Relaxed point defects in SiMgLi2Te4 (I-42m)

Each is one defect in a periodic cell, named by the atoms that it adds and removes. Nearby atoms may have rearranged, and its site needn't be the most stable one. Unless it was free, the lattice is the bulk crystal's, which may come from another functional.

One Te vacancy (Li12Mg6Si6Te23, charge +2), loosely relaxed in r2SCAN+rVV10:
47
Lattice="3.0904 -9.2712 -6.2473 3.0904 9.2712 -6.2473 9.2712 -3.0904 6.2473" pbc="T T T"
Li 6.169 -3.112 -9.419
Li 9.315 -0.038 -9.166
Li 6.197 3.171 -9.189
Te 4.483 -4.537 -7.833
Te 4.535 1.635 -7.771
Te 7.801 -1.708 -7.727
Mg 6.758 -5.599 -6.704
Si 3.14 -3.087 -6.252
Si 9.347 -2.991 -6.179
Mg 6.183 0.011 -6.16
Si 9.294 3.098 -6.177
Mg 6.161 6.048 -6.147
Te 13.958 -4.532 -4.726
Te 4.516 -1.706 -4.671
Te 10.743 -1.565 -4.667
Te 7.892 1.673 -4.662
Te 7.971 -4.39 -4.6
Te 4.479 4.419 -4.643
Li 3.06 0.04 -3.247
Li 9.13 6.188 -3.237
Li 9.298 -6.191 -3.103
Li 6.173 -3.072 -3.083
Li 12.305 -3.054 -3.09
Li 6.22 3.044 -3.096
Li 9.288 0.04 -3.042
Te 10.912 -10.939 -1.605
Te 4.709 1.382 -1.556
Te 7.598 -7.538 -1.526
Te 10.97 -4.804 -1.536
Te 4.818 -4.737 -1.469
Te 1.487 -1.391 -1.487
Te 7.558 -1.389 -1.528
Te 11.015 1.465 -1.533
Te 7.574 4.793 -1.49
Si 11.898 5.729 -0.44
Mg 9.227 -3.132 -0.061
Mg 9.241 -9.208 0.006
Si 6.135 -0.007 0.004
Si 12.364 -0.026 -0.02
Mg 9.157 2.955 -0.031
Te 10.911 -1.452 1.441
Te 11.072 -7.705 1.495
Te 4.611 -1.342 1.513
Te 7.626 -4.76 1.598
Te 7.533 1.363 1.584
Li 9.384 -6.244 3.037
Li 9.324 -0.044 3.015

One Te vacancy (Li12Mg6Si6Te23, charge -2), relaxed in r2SCAN+rVV10:
47
Lattice="3.0904 -9.2712 -6.2473 3.0904 9.2712 -6.2473 9.2712 -3.0904 6.2473" pbc="T T T"
Li 6.117 -3.107 -9.33
Te 7.9 -1.574 -7.93
Te 4.545 1.699 -7.888
Te 4.563 -4.655 -7.697
Mg 6.205 -0.009 -6.359
Si 3.124 -3.185 -6.258
Si 9.237 -3.063 -6.274
Si 3.131 3.104 -6.293
Mg 12.428 -0.056 -6.214
Si 9.291 3.098 -6.207
Si 3.382 -9.006 -6.135
Mg 5.764 -6.611 -5.789
Te 7.701 -4.607 -4.896
Te 4.545 -1.676 -4.788
Te 14.141 -4.423 -4.712
Te 10.707 -1.665 -4.679
Te 7.827 1.664 -4.71
Te 4.514 4.505 -4.706
Li 6.013 -8.848 -3.331
Li 3.501 -6.385 -3.311
Li 9.149 -6.171 -3.217
Li 6.173 -3.193 -3.187
Li 12.362 -3.171 -3.141
Li 3.13 -0.049 -3.139
Li 9.252 -0.018 -3.112
Li 6.152 3.079 -3.049
Te 1.431 -1.427 -1.577
Te 7.64 4.792 -1.557
Te 10.961 -10.925 -1.547
Te 7.624 -7.623 -1.451
Te 10.928 -4.86 -1.53
Te 4.741 -4.763 -1.461
Te 7.521 -1.431 -1.536
Te 10.929 1.437 -1.527
Te 4.628 1.479 -1.457
Mg 9.273 -3.099 -0.03
Mg 3.055 -3.024 0.003
Si 6.11 0.045 -0.011
Mg 9.346 3.223 0.035
Te 10.98 -1.428 1.487
Te 7.609 1.467 1.471
Te 11.092 -7.726 1.616
Te 7.622 -4.747 1.581
Te 4.64 -1.282 1.595
Li 9.344 -6.236 3.116
Li 6.161 -2.99 3.114
Li 9.239 0.021 3.09

One Te vacancy (Li12Mg6Si6Te23, charge +1, atomic moments summing to 0.5 μB), relaxed in r2SCAN+rVV10:
47
Lattice="3.0904 -9.2712 -6.2473 3.0904 9.2712 -6.2473 9.2712 -3.0904 6.2473" pbc="T T T"
Li 6.164 -3.112 -9.457
Li 9.295 -0.042 -9.217
Li 6.165 3.141 -9.2
Te 4.501 -4.518 -7.829
Te 4.489 1.62 -7.764
Te 7.81 -1.72 -7.732
Mg 6.812 -5.556 -6.736
Si 3.138 -3.101 -6.233
Si 9.366 -2.964 -6.159
Mg 6.162 -0.01 -6.181
Si 3.098 3.07 -6.228
Si 9.282 3.071 -6.183
Mg 6.096 6.114 -6.236
Te 4.509 -1.701 -4.659
Te 10.76 -1.519 -4.667
Te 7.881 1.631 -4.675
Te 7.984 -4.368 -4.584
Te 14.065 -4.405 -4.63
Te 4.528 4.426 -4.635
Li 3.041 0.03 -3.186
Li 9.304 -6.199 -3.097
Li 6.156 -3.079 -3.06
Li 12.259 -3.092 -3.098
Li 6.297 3.079 -3.087
Li 9.307 0.057 -2.995
Te 10.911 -10.935 -1.678
Te 4.764 1.41 -1.587
Te 7.585 -7.558 -1.539
Te 4.793 -4.765 -1.466
Te 10.935 -4.802 -1.478
Te 1.471 -1.397 -1.54
Te 7.575 -1.402 -1.498
Te 11.02 1.496 -1.462
Te 7.623 4.819 -1.432
Si 11.525 5.356 -0.779
Mg 9.294 -9.284 -0.103
Mg 9.215 -3.132 0.031
Si 6.156 0.023 0.011
Mg 9.306 3.118 0.129
Te 11.054 -7.751 1.461
Te 10.918 -1.435 1.495
Te 4.605 -1.339 1.468
Te 7.594 -4.805 1.62
Te 7.568 1.406 1.563
Li 6.053 -3.022 3.018
Li 9.442 -6.257 3.062
Li 9.305 -0.024 3.054

One Te vacancy (Li12Mg6Si6Te23, charge -1, atomic moments summing to 0.3 μB), relaxed in r2SCAN+rVV10:
47
Lattice="3.0904 -9.2712 -6.2473 3.0904 9.2712 -6.2473 9.2712 -3.0904 6.2473" pbc="T T T"
Li 6.119 -3.138 -9.376
Te 7.861 -1.669 -7.878
Te 4.511 1.669 -7.87
Te 4.533 -4.635 -7.718
Si 9.247 -3.094 -6.267
Mg 12.392 -0.076 -6.262
Mg 6.174 -0.032 -6.324
Si 3.133 3.111 -6.285
Si 3.109 -3.172 -6.248
Si 9.268 3.086 -6.227
Si 3.408 -8.956 -6.139
Mg 5.877 -6.487 -5.948
Te 7.761 -4.562 -4.821
Te 4.53 -1.703 -4.753
Te 14.199 -4.367 -4.696
Te 10.671 -1.693 -4.693
Te 7.817 1.654 -4.722
Te 4.54 4.522 -4.737
Li 6.013 -9.022 -3.256
Li 3.344 -6.362 -3.259
Li 9.196 -6.177 -3.17
Li 12.355 -3.177 -3.152
Li 6.193 -3.14 -3.147
Li 3.127 -0.044 -3.143
Li 9.258 0.002 -3.108
Li 6.154 3.09 -3.077
Te 10.965 -10.95 -1.554
Te 1.416 -1.381 -1.574
Te 7.581 -7.63 -1.501
Te 4.749 -4.782 -1.519
Te 10.932 -4.84 -1.516
Te 7.546 -1.406 -1.516
Te 10.943 1.446 -1.521
Te 4.661 1.465 -1.469
Te 7.629 4.775 -1.53
Mg 3.068 -3.013 -0.052
Mg 9.28 -3.088 0.002
Si 6.148 0.062 0.004
Mg 9.395 3.238 0.069
Te 10.994 -1.41 1.508
Te 7.622 1.482 1.493
Te 11.034 -7.724 1.576
Te 7.598 -4.764 1.561
Te 4.673 -1.296 1.564
Li 9.333 -6.211 3.118
Li 6.152 -3.021 3.113
Li 9.225 -0.001 3.086

One Li vacancy (Li11Mg6Si6Te24, charge -1), relaxed in r2SCAN+rVV10:
47
Lattice="3.0904 -9.2712 -6.2473 3.0904 9.2712 -6.2473 9.2712 -3.0904 6.2473" pbc="T T T"
Si 6.221 -0.024 -12.456
Li 6.202 -3.097 -9.371
Te 4.563 1.881 -7.919
Te 4.511 -4.486 -7.771
Te 7.879 -1.64 -7.803
Mg 6.166 0.136 -6.385
Si 3.095 -3.057 -6.222
Si 9.258 -3.063 -6.239
Mg 6.068 -6.199 -6.134
Te 4.565 -1.572 -4.791
Te 4.502 4.511 -4.751
Te 7.826 -4.469 -4.697
Te 14.025 -4.54 -4.709
Te 10.706 -1.693 -4.681
Te 7.866 1.685 -4.727
Te 4.348 -7.817 -4.589
Li 6.204 -9.199 -3.158
Li 9.252 -6.165 -3.116
Li 6.065 -3.11 -3.111
Li 12.441 -3.056 -3.066
Li 3.093 -0.009 -3.134
Li 9.235 -0.027 -3.137
Li 6.141 3.07 -3.135
Te 4.74 -4.979 -1.656
Te 1.411 -1.442 -1.551
Te 10.958 -10.966 -1.493
Te 7.7 -7.646 -1.451
Te 10.957 -4.742 -1.544
Te 7.528 -1.43 -1.547
Te 4.698 1.446 -1.476
Te 10.888 1.421 -1.545
Te 7.56 4.765 -1.532
Mg 3.131 -3.216 -0.139
Si 12.36 -0.003 -0.056
Si 6.214 -6.174 -0.024
Mg 9.263 -3.079 -0.016
Si 6.13 -0.014 0.005
Mg 9.234 3.085 0.009
Mg 9.412 -9.246 0.149
Te 7.625 -4.764 1.543
Te 4.705 -1.474 1.49
Te 10.948 -1.408 1.511
Te 7.565 1.383 1.553
Te 11.176 -7.626 1.657
Li 9.307 -6.261 3.072
Li 6.18 -3.081 3.129
Li 9.279 -0.015 3.149

One Mg vacancy (Li12Mg5Si6Te24, charge -1, atomic moments summing to 0.6 μB), relaxed in r2SCAN+rVV10:
47
Lattice="3.0904 -9.2712 -6.2473 3.0904 9.2712 -6.2473 9.2712 -3.0904 6.2473" pbc="T T T"
Li 9.202 -0.06 -9.278
Li 6.135 3.037 -9.296
Li 6.224 -3.023 -9.245
Te 4.475 -4.545 -7.823
Te 4.582 1.646 -7.565
Te 7.777 -1.591 -7.507
Mg 6.171 -6.181 -6.268
Si 3.102 -3.094 -6.259
Si 3.1 3.107 -6.254
Si 9.266 -3.095 -6.207
Mg 12.329 -0.005 -6.192
Te 4.613 -1.612 -4.972
Te 7.808 1.626 -4.946
Te 4.513 -7.858 -4.695
Te 7.86 -4.557 -4.69
Te 14.055 -4.511 -4.705
Te 4.492 4.557 -4.68
Te 10.719 -1.729 -4.63
Li 3.163 -0.057 -3.253
Li 6.147 -3.02 -3.247
Li 9.217 0.069 -3.229
Li 6.22 3.023 -3.225
Li 9.283 -6.219 -3.138
Li 12.471 -3.045 -3.003
Te 7.619 -7.611 -1.557
Te 10.941 -4.793 -1.577
Te 4.797 -4.724 -1.602
Te 1.438 -1.403 -1.557
Te 7.587 -1.401 -1.575
Te 4.753 1.41 -1.572
Te 10.925 1.42 -1.551
Te 7.556 4.772 -1.56
Te 10.914 -10.962 -1.504
Mg 9.304 -3.067 -0.054
Si 6.183 -6.173 -0.038
Mg 3.099 -3.118 -0.022
Si 0.017 -0.003 0.004
Si 6.168 0 -0.031
Mg 9.273 3.114 -0.025
Te 7.62 -4.744 1.49
Te 4.746 -1.405 1.53
Te 10.933 -1.398 1.54
Te 7.603 1.405 1.5
Te 10.963 -7.597 1.556
Li 9.261 -6.172 3.116
Li 6.179 -3.105 3.098
Li 9.226 -0.042 3.117

One Si vacancy (Li12Mg6Si5Te24, charge -4), relaxed in r2SCAN+rVV10:
47
Lattice="3.0904 -9.2712 -6.2473 3.0904 9.2712 -6.2473 9.2712 -3.0904 6.2473" pbc="T T T"
Li 6.033 -3.133 -9.436
Te 7.927 -1.711 -7.949
Te 4.433 1.718 -7.907
Te 4.526 -4.571 -7.725
Mg 6.185 -0.017 -6.544
Si 9.271 -3.091 -6.299
Si 3.116 -3.138 -6.227
Si 9.287 3.096 -6.183
Mg 6.034 -6.369 -6.064
Te 7.834 -4.516 -4.77
Te 10.681 -1.669 -4.752
Te 4.619 -1.637 -4.827
Te 7.775 1.592 -4.788
Te 4.532 4.531 -4.762
Te 4.494 -7.934 -4.607
Te 14.001 -4.496 -4.603
Li 12.269 -3.242 -3.154
Li 6.274 -9.08 -3.137
Li 3.294 -6.188 -3.131
Li 9.288 -6.152 -3.121
Li 6.193 -3.099 -3.12
Li 3.129 -0.155 -3.111
Li 9.245 -0.035 -3.128
Li 6.175 3.092 -3.142
Te 10.955 -10.942 -1.652
Te 1.396 -1.41 -1.664
Te 4.757 1.417 -1.557
Te 7.62 4.768 -1.563
Te 10.912 1.416 -1.531
Te 7.685 -7.565 -1.402
Te 4.79 -4.718 -1.425
Te 10.866 -4.735 -1.363
Te 7.647 -1.481 -1.438
Mg 2.942 -2.929 -0.184
Mg 9.451 -9.421 -0.137
Si 6.168 0.022 -0.001
Si 12.354 0.007 -0.01
Mg 9.416 3.26 0.093
Mg 9.241 -3.116 0.308
Te 7.614 1.51 1.432
Te 11.008 -7.681 1.531
Te 4.695 -1.383 1.46
Te 10.994 -1.359 1.645
Te 7.52 -4.831 1.753
Li 9.111 0.066 3.149
Li 9.435 -6.259 3.164
Li 6.119 -2.883 3.154

One Si vacancy (Li12Mg6Si5Te24, charge -3, atomic moments summing to 0.6 μB), relaxed in r2SCAN+rVV10:
47
Lattice="3.0904 -9.2712 -6.2473 3.0904 9.2712 -6.2473 9.2712 -3.0904 6.2473" pbc="T T T"
Li 6.014 -3.072 -9.453
Te 7.908 -1.7 -7.932
Te 4.422 1.706 -7.901
Te 4.52 -4.558 -7.732
Mg 6.169 -0.016 -6.503
Si 9.255 -3.089 -6.293
Si 3.115 -3.142 -6.213
Si 9.278 3.086 -6.211
Mg 6.082 -6.346 -6.102
Te 7.833 -4.516 -4.759
Te 4.608 -1.654 -4.798
Te 7.771 1.611 -4.791
Te 4.514 4.575 -4.777
Te 4.521 -7.968 -4.716
Te 13.994 -4.432 -4.676
Te 10.664 -1.68 -4.727
Li 6.164 3.115 -3.175
Li 6.252 -9.072 -3.128
Li 3.305 -6.274 -3.144
Li 9.269 -6.156 -3.109
Li 12.263 -3.255 -3.143
Li 6.209 -3.099 -3.108
Li 3.176 -0.069 -3.142
Li 9.238 -0.006 -3.132
Li 9.187 6.28 -3.104
Te 1.372 -1.303 -1.713
Te 4.768 -4.728 -1.463
Te 4.803 1.425 -1.546
Te 10.89 1.449 -1.521
Te 7.589 4.74 -1.537
Te 7.704 -7.602 -1.393
Te 10.874 -4.762 -1.366
Te 7.656 -1.468 -1.441
Mg 2.931 -2.873 -0.152
Mg 9.475 -9.468 -0.03
Si 6.192 0.016 0.012
Si 12.358 0.038 -0.034
Mg 9.361 3.238 0.14
Mg 9.264 -3.106 0.259
Te 4.716 -1.381 1.491
Te 7.617 1.454 1.516
Te 11.029 -7.675 1.59
Te 11.024 -1.358 1.609
Te 7.522 -4.818 1.689
Li 9.355 -6.22 3.162
Li 9.196 -0.005 3.169
Te 7.883 -1.775 4.606

One interstitial Si atom (Li12Mg6Si7Te24, charge +4), loosely relaxed in r2SCAN+rVV10:
49
Lattice="3.0904 -9.2712 -6.2473 3.0904 9.2712 -6.2473 9.2712 -3.0904 6.2473" pbc="T T T"
Li 6.229 -3.051 -9.371
Li 9.278 -0.008 -9.338
Li 6.199 3.183 -9.205
Te 7.814 -1.625 -7.797
Te 4.547 1.66 -7.77
Te 4.441 -4.458 -7.689
Si 9.282 -3.046 -6.346
Mg 6.224 0.053 -6.209
Mg 6.389 -6.26 -6.099
Mg 12.309 0.119 -6.134
Si 3.108 -3.079 -5.985
Mg 6.211 6.031 -6.007
Te 10.691 -1.707 -4.758
Te 7.914 -4.449 -4.744
Te 7.886 1.741 -4.71
Te 4.537 -7.748 -4.627
Te 13.758 -4.739 -4.646
Te 4.574 -1.638 -4.615
Te 4.367 4.432 -4.648
Li 9.344 0.058 -3.326
Si 12.337 -6.202 -3.244
Li 6.186 -3.192 -3.16
Li 2.937 -0.106 -3.188
Li 6.157 3.089 -3.232
Li 9.168 -6.183 -3.134
Li 12.357 -2.959 -3.118
Li 12.359 3.126 -3.062
Te 7.577 -1.282 -1.709
Te 7.527 4.806 -1.692
Te 10.956 1.347 -1.631
Te 4.684 1.428 -1.648
Te 7.595 -7.598 -1.543
Te 11.031 -4.836 -1.463
Te 4.8 -4.676 -1.457
Te 10.89 -10.951 -1.439
Te 1.434 -1.499 -1.35
Si 5.766 -0.351 -0.393
Si 0.432 0.435 -0.309
Mg 9.196 3.042 -0.295
Si 12.339 -0.038 -0.059
Si 6.202 -6.167 -0.016
Mg 9.007 -2.908 0.001
Te 10.917 -1.527 1.417
Te 7.728 -4.811 1.466
Te 4.857 -1.401 1.611
Te 10.953 -7.595 1.685
Te 7.791 1.543 1.663
Li 6.331 -3.226 3.072
Li 9.329 -0.189 3.111

One interstitial Si atom (Li12Mg6Si7Te24, charge +2), relaxed in r2SCAN+rVV10:
49
Lattice="3.0904 -9.2712 -6.2473 3.0904 9.2712 -6.2473 9.2712 -3.0904 6.2473" pbc="T T T"
Li 6.115 3.063 -9.396
Li 6.164 -2.932 -9.347
Li 9.243 -0.026 -9.298
Te 4.696 -4.465 -7.673
Te 7.848 -1.634 -7.678
Te 4.488 1.703 -7.709
Si 9.209 3.13 -6.26
Si 3.191 -3.092 -6.215
Si 9.263 -3.048 -6.158
Mg 6.2 0.071 -6.157
Mg 6.085 6.104 -6.229
Mg 6.217 -6.12 -6.038
Te 13.997 -4.45 -4.769
Te 4.494 -7.89 -4.685
Te 4.494 -1.601 -4.654
Te 10.725 -1.623 -4.687
Te 4.365 4.532 -4.652
Te 7.876 1.763 -4.624
Te 7.926 -4.458 -4.539
Li 2.975 0.036 -3.163
Li 6.096 3.132 -3.155
Li 6.098 -3.106 -3.09
Li 12.433 -2.994 -3.147
Li 9.232 -0.038 -3.114
Li 9.281 -6.235 -3.045
Li 9.225 6 -2.947
Te 11.152 -4.889 -1.697
Te 10.928 -10.914 -1.571
Te 10.899 1.44 -1.606
Te 4.603 1.52 -1.569
Te 7.536 -7.549 -1.531
Te 4.675 -4.771 -1.531
Te 1.429 -1.424 -1.547
Te 7.467 4.706 -1.454
Te 7.508 -1.407 -1.442
Mg 9.465 -3.328 -0.233
Si 5.968 0.098 -0.095
Mg 9.229 -9.186 -0.003
Si 0.033 -0.011 -0.025
Si 12.312 0.078 -0.05
Mg 9.288 3.107 -0.037
Te 10.788 -1.414 1.424
Te 10.958 -7.561 1.507
Te 7.637 -4.675 1.455
Si 7.799 -1.549 1.525
Te 7.536 1.347 1.502
Te 4.779 -1.445 1.556
Li 9.285 -6.151 3.099
Li 9.441 0.098 3.336

One interstitial Si atom (Li12Mg6Si7Te24, charge +1, atomic moments summing to 0.5 μB), relaxed in r2SCAN+rVV10:
49
Lattice="3.0904 -9.2712 -6.2473 3.0904 9.2712 -6.2473 9.2712 -3.0904 6.2473" pbc="T T T"
Si 6.221 -0.021 -12.399
Li 6.134 3.074 -9.387
Li 6.167 -3.079 -9.286
Li 9.336 -0.113 -9.249
Te 4.508 1.686 -7.75
Te 7.853 -1.706 -7.679
Te 4.625 -4.533 -7.608
Mg 6.174 6.119 -6.297
Si 3.163 -3.093 -6.179
Mg 6.191 0.03 -6.185
Si 9.245 3.065 -6.242
Si 9.282 -3.095 -6.145
Mg 12.387 0.023 -6.144
Mg 6.157 -6.144 -5.965
Te 14.03 -4.517 -4.658
Te 4.441 4.58 -4.736
Te 10.7 -1.654 -4.646
Te 4.472 -1.581 -4.63
Te 7.851 1.713 -4.637
Te 4.534 -7.945 -4.541
Te 7.933 -4.499 -4.533
Li 2.85 0.104 -3.23
Li 6.13 3.198 -3.171
Li 6.122 -3.101 -3.098
Li 12.402 -3.037 -3.119
Li 9.253 -0.02 -3.08
Li 9.29 -6.301 -3.049
Li 9.276 6.129 -2.96
Te 11.119 -4.916 -1.663
Te 4.388 1.743 -1.722
Te 4.745 -4.828 -1.556
Te 10.952 1.478 -1.632
Te 7.604 -7.638 -1.469
Te 7.575 -1.451 -1.47
Te 1.439 -1.382 -1.488
Te 7.555 4.726 -1.451
Te 10.975 -10.934 -1.424
Mg 9.43 -3.318 -0.255
Si 5.841 0.231 -0.321
Si 12.357 0.086 -0.076
Mg 9.336 3.09 -0.005
Si 7.707 -1.438 1.315
Te 10.74 -1.321 1.341
Te 7.586 -4.667 1.436
Te 7.491 1.354 1.403
Te 4.802 -1.4 1.456
Te 10.947 -7.521 1.598
Li 9.266 -6.034 3.113
Li 9.34 0.068 3.317

Te in place of one Li atom (Li11Mg6Si6Te25, charge +1), loosely relaxed in r2SCAN+rVV10:
48
Lattice="3.0904 -9.2712 -6.2473 3.0904 9.2712 -6.2473 9.2712 -3.0904 6.2473" pbc="T T T"
Li 6.228 -2.888 -9.4
Te 6.52 2.387 -8.67
Te 4.465 -4.309 -7.994
Te 7.903 -1.581 -7.769
Te 4.254 1.396 -7.272
Mg 6.223 -5.956 -6.561
Si 9.323 -3.038 -6.291
Si 9.419 3.029 -6.084
Mg 5.986 6.329 -6.107
Mg 6.35 -0.091 -6.004
Te 4.707 -7.872 -5.115
Te 7.871 -4.482 -4.82
Te 14.074 -4.407 -4.791
Te 10.732 -1.597 -4.777
Te 4.479 -1.738 -4.695
Te 7.964 1.672 -4.551
Te 4.459 4.526 -4.6
Li 9.29 -6.101 -3.184
Li 6.092 -3.251 -3.225
Li 12.39 -3.012 -3.221
Li 3.048 -0.048 -3.188
Li 12.501 2.826 -3.213
Li 6.114 -9.135 -3.141
Li 6.185 3.075 -3.111
Li 9.26 -0.176 -3.013
Te 10.881 -10.95 -1.689
Te 1.364 -1.487 -1.658
Te 7.612 -7.514 -1.571
Te 10.905 -4.616 -1.601
Te 4.727 1.377 -1.642
Te 7.587 4.784 -1.584
Te 7.441 -1.544 -1.528
Te 10.911 1.39 -1.517
Te 4.788 -4.719 -1.238
Mg 9.329 -9.215 -0.093
Si 12.321 -6.096 -0.111
Mg 9.229 -3.066 0.023
Si 6.104 0.007 -0.038
Mg 9.253 3.146 -0.025
Si 12.188 0.101 0.189
Te 11.139 -7.687 1.379
Te 7.544 1.44 1.452
Te 4.725 -1.375 1.574
Te 7.74 -4.822 1.65
Te 10.806 -1.38 1.663
Li 6.149 -3.146 3.023
Li 9.159 0.119 3.135
Si 9.237 -3.068 6.05

Te in place of one Li atom (Li11Mg6Si6Te25, charge -1), relaxed in r2SCAN+rVV10:
48
Lattice="3.0904 -9.2712 -6.2473 3.0904 9.2712 -6.2473 9.2712 -3.0904 6.2473" pbc="T T T"
Li 6.229 -2.928 -9.342
Te 5.476 1.522 -8.874
Te 4.521 -4.413 -7.849
Te 7.925 -1.581 -7.754
Te 3.512 1.288 -6.911
Mg 6.17 -6.139 -6.375
Mg 6.202 0.188 -6.444
Si 9.29 -3.068 -6.28
Si 3.129 -3.064 -6.216
Mg 12.512 -0.027 -6.032
Te 14.079 -4.701 -4.976
Te 4.616 -7.966 -4.893
Te 7.828 -4.488 -4.783
Te 4.62 -1.624 -4.759
Te 7.878 1.742 -4.77
Te 10.745 -1.777 -4.654
Te 4.519 4.696 -4.729
Li 3.055 0.115 -3.357
Li 12.615 -3.24 -3.274
Li 6.293 -9.26 -3.153
Li 9.255 -0.019 -3.222
Li 6.111 3.095 -3.235
Li 9.167 -6.162 -3.115
Li 6.194 -3.085 -3.122
Te 1.494 -1.444 -1.752
Te 4.845 -4.899 -1.669
Te 7.514 4.838 -1.695
Te 10.942 -4.814 -1.552
Te 7.645 -1.407 -1.554
Te 4.742 1.404 -1.642
Te 10.848 1.525 -1.627
Te 10.893 -10.998 -1.504
Te 7.723 -7.687 -1.425
Mg 3.182 -3.144 -0.228
Mg 9.126 3.153 -0.218
Si 0.077 -0.104 -0.147
Si 6.166 0.013 -0.083
Si 6.277 -6.137 -0.04
Mg 9.392 -2.989 0.034
Si 12.015 0.344 0.266
Te 4.783 -1.464 1.424
Te 7.488 1.546 1.42
Te 7.749 -4.785 1.523
Te 11.297 -7.739 1.632
Te 10.588 -1.084 1.849
Li 9.426 -6.339 2.992
Li 6.249 -3.108 3.016
Li 8.889 0.291 3.354

Te in place of one Li atom (Li11Mg6Si6Te25, charge +2, atomic moments summing to 0.6 μB), relaxed in r2SCAN+rVV10:
48
Lattice="3.0904 -9.2712 -6.2473 3.0904 9.2712 -6.2473 9.2712 -3.0904 6.2473" pbc="T T T"
Li 6.218 -3 -9.414
Te 6.763 2.28 -8.709
Te 4.464 -4.362 -7.904
Te 7.855 -1.622 -7.795
Te 4.214 1.454 -7.564
Mg 6.279 -5.938 -6.492
Si 9.3 -3.023 -6.285
Si 3.086 -3.061 -6.24
Mg 5.964 6.335 -6.187
Mg 6.249 -0.075 -6.116
Si 9.397 3.069 -6.108
Te 4.754 -7.954 -5.073
Te 7.913 -4.482 -4.771
Te 14.059 -4.457 -4.758
Te 10.677 -1.581 -4.755
Te 4.484 -1.686 -4.656
Te 7.875 1.699 -4.661
Te 4.488 4.496 -4.695
Li 6.183 -3.153 -3.269
Li 12.252 -3.142 -3.3
Li 9.36 -6.098 -3.173
Li 3.055 0.007 -3.165
Li 12.457 2.865 -3.179
Li 9.241 6.159 -3.17
Li 6.219 -9.225 -3.063
Li 9.185 -0.095 -3.071
Li 6.18 3.093 -3.102
Te 1.316 -1.396 -1.663
Te 10.861 -10.885 -1.628
Te 7.65 -7.475 -1.55
Te 4.732 1.392 -1.6
Te 7.571 4.81 -1.577
Te 10.923 -4.678 -1.466
Te 7.468 -1.513 -1.518
Te 10.866 1.414 -1.55
Te 4.839 -4.657 -1.366
Mg 9.301 -9.198 -0.002
Si 6.116 0.004 -0.017
Mg 9.214 3.139 -0.028
Mg 9.21 -3.053 0.06
Si 12.199 0.105 0.093
Te 11.143 -7.729 1.535
Te 4.724 -1.427 1.533
Te 7.562 1.411 1.484
Te 10.873 -1.379 1.604
Te 7.69 -4.802 1.666
Li 9.213 0.086 3.13
Si 9.15 -3.073 6.085

Te in place of one Mg atom (Li12Mg5Si6Te25, charge +2), loosely relaxed in r2SCAN+rVV10:
48
Lattice="3.0904 -9.2712 -6.2473 3.0904 9.2712 -6.2473 9.2712 -3.0904 6.2473" pbc="T T T"
Li 6.132 -3.081 -9.424
Te 8.022 -1.818 -7.851
Te 4.535 -4.5 -7.8
Te 4.336 1.828 -7.848
Te 6.18 -0.004 -6.288
Mg 6.184 -6.205 -6.242
Si 9.364 -3.178 -6.166
Te 14.029 -4.505 -4.752
Te 4.505 -7.876 -4.717
Te 7.861 -4.519 -4.691
Te 10.705 -1.661 -4.692
Te 4.525 4.518 -4.682
Te 4.407 -1.764 -4.632
Te 7.971 1.768 -4.646
Li 6.209 -9.227 -3.174
Li 3.122 -6.199 -3.185
Li 12.349 -3.154 -3.166
Li 9.298 -6.194 -3.149
Li 6.237 -3.12 -3.082
Li 9.259 -0.095 -3.057
Li 3.06 0.056 -3.06
Li 6.122 3.078 -3.073
Te 7.616 -7.6 -1.564
Te 4.72 -4.773 -1.565
Te 1.402 -1.429 -1.553
Te 10.949 1.404 -1.571
Te 7.605 4.773 -1.582
Te 10.959 -10.928 -1.543
Te 10.922 -4.749 -1.534
Te 7.571 -1.44 -1.493
Te 4.771 1.399 -1.519
Si 12.314 -6.234 -0.093
Si 6.238 -6.12 -0.106
Mg 9.292 -9.278 -0.013
Mg 3.091 -3.053 0.007
Mg 9.259 -3.08 0.037
Si 6.18 0.005 0.031
Mg 9.269 3.088 -0.027
Si 12.275 0.086 0.101
Te 7.622 1.428 1.524
Te 10.968 -7.565 1.55
Te 7.558 -4.8 1.564
Te 4.775 -1.42 1.56
Te 10.93 -1.406 1.583
Li 9.275 -6.174 3.122
Li 6.205 -3.053 3.128
Li 9.255 0.026 3.131
Si 9.273 -3.086 6.223

Te in place of one Mg atom (Li12Mg5Si6Te25, charge +1, atomic moments summing to 0.5 μB), loosely relaxed in r2SCAN+rVV10:
48
Lattice="3.0904 -9.2712 -6.2473 3.0904 9.2712 -6.2473 9.2712 -3.0904 6.2473" pbc="T T T"
Li 6.172 -3.034 -9.283
Te 4.475 -4.545 -7.818
Te 8.078 -1.845 -7.711
Te 4.338 1.911 -7.714
Mg 6.161 -6.223 -6.27
Mg 12.293 -0.083 -6.253
Te 6.195 0.04 -6.288
Si 9.409 -3.273 -6.149
Te 8.031 1.862 -4.761
Te 4.498 -7.875 -4.703
Te 7.848 -4.584 -4.694
Te 14.063 -4.508 -4.68
Te 4.33 -1.826 -4.734
Te 4.503 4.604 -4.657
Te 10.722 -1.765 -4.621
Li 9.29 -6.223 -3.155
Li 6.223 -3.053 -3.185
Li 9.251 -0.024 -3.154
Li 6.142 3.06 -3.154
Li 6.171 -9.268 -3.131
Li 3.106 -6.196 -3.13
Li 3.082 0.021 -3.133
Li 12.454 -3.117 -3.042
Te 7.622 -7.601 -1.581
Te 10.922 -4.786 -1.577
Te 4.781 -4.71 -1.603
Te 1.408 -1.411 -1.555
Te 7.583 -1.397 -1.558
Te 4.767 1.393 -1.552
Te 10.876 1.484 -1.552
Te 7.655 4.668 -1.556
Te 10.915 -10.983 -1.523
Si 12.227 -6.316 -0.076
Si 6.321 -6.033 -0.126
Mg 3.103 -3.053 -0.017
Mg 9.331 -3.01 -0.046
Si 6.181 0.001 0.002
Si 12.358 6.168 0
Si 12.232 0.191 0.116
Mg 9.278 3.09 0.065
Te 10.861 -7.675 1.537
Te 7.673 -4.685 1.5
Te 4.77 -1.413 1.546
Te 7.606 1.389 1.542
Te 10.926 -1.357 1.588
Li 9.264 -6.164 3.112
Li 6.183 -3.103 3.106
Li 9.203 -0.034 3.157
